Relaxed crystal structures

HfWNi2Ir4 (Amm2), relaxed in r2SCAN:
{"group": "Amm2", "cell": {"a": 4.373, "b": 5.517, "c": 9.341}, "sites": [["Hf", "2a", 0, 0, 0], ["Ni", "2a", 0, 0, 0.498], ["Ir", "4d", 0, 0.2549, 0.251], ["W", "2b", 0.5, 0, 0.3295], ["Ni", "2b", 0.5, 0, 0.8231], ["Ir", "4e", 0.5, 0.2356, 0.5786]]}

Hf2Ni2OsIr3 (Cmmm), relaxed in r2SCAN:
{"group": "Cmmm", "cell": {"a": 7.776, "b": 7.827, "c": 3.821}, "sites": [["Os", "2a", 0, 0, 0], ["Ir", "2b", 0.5, 0, 0], ["Ir", "4e", 0.25, 0.25, 0], ["Hf", "4h", 0.2497, 0, 0.5], ["Ni", "4j", 0, 0.2491, 0.5]]}

HfTiNi2Ir4 (I4/mmm), relaxed in r2SCAN:
{"group": "I4/mmm", "cell": {"a": 5.489, "c": 7.425}, "sites": [["Hf", "2a", 0, 0, 0], ["Ti", "2b", 0, 0, 0.5], ["Ni", "4c", 0, 0.5, 0], ["Ir", "8f", 0.25, 0.25, 0.25]]}

Hf2Ni2IrPt3 (Cmmm), relaxed in r2SCAN:
{"group": "Cmmm", "cell": {"a": 7.803, "b": 7.925, "c": 3.856}, "sites": [["Ir", "2a", 0, 0, 0], ["Pt", "2b", 0.5, 0, 0], ["Pt", "4e", 0.25, 0.25, 0], ["Hf", "4h", 0.2436, 0, 0.5], ["Ni", "4j", 0, 0.2482, 0.5]]}

Hf4Ni4Ir3Pt5 (Cmmm), relaxed in r2SCAN:
{"group": "Cmmm", "cell": {"a": 7.918, "b": 7.865, "c": 7.593}, "sites": [["Ni", "2a", 0, 0, 0], ["Ni", "2b", 0.5, 0, 0], ["Ni", "4e", 0.25, 0.25, 0], ["Pt", "2d", 0, 0, 0.5], ["Ir", "2c", 0.5, 0, 0.5], ["Ir", "4f", 0.25, 0.25, 0.5], ["Hf", "8o", 0.252, 0, 0.2444], ["Pt", "8n", 0, 0.2505, 0.2344]]}

Hf2Nb3Ni6Ir9 (R-3m), relaxed in r2SCAN:
{"group": "R-3m", "cell": {"a": 5.467, "c": 32.687}, "sites": [["Nb", "3a", 0, 0, 0], ["Ir", "9e", 0.5, 0, 0], ["Nb", "6c", 0, 0, 0.4019], ["Ir", "18h", 0.5029, 0.4971, 0.4024], ["Hf", "6c", 0, 0, 0.1969], ["Ni", "18h", 0.4937, 0.5063, 0.1988]]}
